Relaxed structures: Fm-3m CaF2(110) on Fm-3m LiBr(110)

1 cell of CaF2(110) on 1 of LiBr(110), with [1-10] along [1-10]; the film is strained by +0.3% and +0.3% in the plane and −0.2% along its normal. The learned potential PET-MAD placed the film on the substrate, for up to three pairs of terminations. DFT then relaxed up to 6 Å on each side of the interface, with the rest of the substrate held and the rest of the film rigid, and the same atoms of each slab alone.

The interface (10 Br, 10 Ca, 20 F and 10 Li atoms), relaxed in r2SCAN+rVV10:
50
Lattice="3.8478 0 0 0 5.4416 0 0 0 50.4" pbc="T T F"
Br 1.933 5.436 6.749
Li 1.927 2.721 7.123
Li 0.011 0.007 8.521
Br 0.003 2.724 8.748
Br 1.923 5.437 10.632
Li 1.925 2.723 10.719
Li 0 0 12.542
Br 0 2.721 12.542
Br 1.924 0 14.466
Li 1.924 2.721 14.466
Li 0 0 16.39
Br 0 2.721 16.39
Br 1.924 0 18.314
Li 1.924 2.721 18.314
Br 3.846 2.711 20.209
Li 0.002 0.005 20.371
Li 1.921 2.772 21.962
Br 1.924 5.401 22.238
Br 0.001 2.561 23.952
Li 1.926 1.14 24.797
F 1.925 5.299 26.204
F 1.925 2.586 26.514
Ca 0.001 3.858 26.45
Ca 1.925 1.155 28.276
F 0.001 2.497 28.347
F 0.001 5.232 28.271
F 1.925 2.503 30.223
Ca 0.001 3.859 30.224
F 1.925 5.219 30.196
Ca 1.925 1.138 32.122
F 0.001 2.494 32.123
F 0.002 5.223 32.122
F 1.925 2.502 34.037
Ca 0.001 3.858 34.037
F 1.925 5.215 34.037
Ca 1.925 1.138 35.951
F 0.001 2.494 35.951
F 0.002 5.223 35.951
F 1.925 2.502 37.865
Ca 0.001 3.858 37.865
F 1.925 5.215 37.866
Ca 1.926 1.137 39.753
F 0.002 2.497 39.789
F 0.002 5.219 39.79
F 1.928 2.507 41.667
F 1.927 5.207 41.668
Ca 0.002 3.857 41.772
Ca 1.928 1.136 43.437
F 0.005 2.422 43.618
F 0.004 5.29 43.625

The strained slab of Fm-3m CaF2(110) alone (10 Ca and 20 F atoms), relaxed in r2SCAN+rVV10:
30
Lattice="3.8478 0 0 0 5.4416 0 0 0 30.72" pbc="T T F"
F 1.927 2.541 6.75
F 1.927 5.125 6.751
Ca 0.003 3.833 6.915
Ca 1.927 1.113 8.591
F 0.003 2.465 8.691
F 0.003 5.203 8.691
F 1.926 2.475 10.571
Ca 0.002 3.835 10.605
F 1.926 5.194 10.571
Ca 1.926 1.115 12.488
F 0.002 2.471 12.489
F 0.002 5.2 12.488
F 1.926 2.479 14.402
Ca 0.002 3.835 14.403
F 1.925 5.192 14.403
Ca 1.926 1.115 16.317
F 0.002 2.471 16.317
F 0.002 5.2 16.317
F 1.926 2.479 18.231
Ca 0.002 3.835 18.231
F 1.925 5.192 18.232
Ca 1.926 1.114 20.119
F 0.003 2.473 20.155
F 0.003 5.196 20.156
F 1.928 2.484 22.033
F 1.928 5.184 22.034
Ca 0.003 3.834 22.138
Ca 1.928 1.113 23.803
F 0.005 2.399 23.984
F 0.004 5.267 23.991
